Relaxed surfaces of Li2SnO8H10 (P21/c)

Miller indices refer to the conventional cell with roughly a = 6.1 Å, b = 10.5 Å, c = 6.0 Å, beta = 118.2°. A slab's termination, or an adsorbate's site, needn't be the most stable one. Unless it was free, the lattice is the bulk crystal's, which may come from another functional.

A (010) slab (20 H, 4 Li, 16 O and 2 Sn atoms), relaxed in r2SCAN+rVV10:
42
Lattice="5.9569 0 0 -2.8346 5.3366 0 0 0 23.7474" pbc="T T F"
H 4.312 0.59 7.242
H -0.135 3.812 7.339
H 3.434 2.565 7.813
H 2.106 3.447 7.824
O 3.083 3.481 7.933
H -1.938 5.065 7.941
O 1.409 0.535 8.134
O 4.258 1.081 8.069
O 0.39 3.642 8.13
Li 0.042 1.765 8.593
Sn 2.966 0.008 9.333
Li 3.137 3.58 9.917
O 2.707 1.751 10.408
H 5.128 0.31 10.535
O 1.757 4.83 10.486
O 0.088 1.864 10.595
H 1.085 1.926 10.579
O -1.09 4.194 10.551
H -0.311 2.784 10.65
H 2.941 1.627 11.349
H -1.152 4.502 11.483
H 1.826 4.502 12.265
H -0.037 1.627 12.398
H 2.668 2.784 13.097
H 2.15 0.31 13.213
O 3.067 1.864 13.152
H 4.064 1.926 13.169
O 1.889 4.194 13.197
O -0.271 1.751 13.34
O -1.221 4.83 13.261
Li 0.158 3.58 13.83
Sn 5.944 0.008 14.414
Li 3.02 1.765 15.154
O 4.387 0.535 15.614
O 3.369 3.642 15.618
O 1.279 1.081 15.679
O 0.105 3.481 15.814
H 1.041 5.065 15.806
H 0.455 2.565 15.935
H -0.873 3.447 15.923
H 2.844 3.812 16.408
H 1.333 0.59 16.505
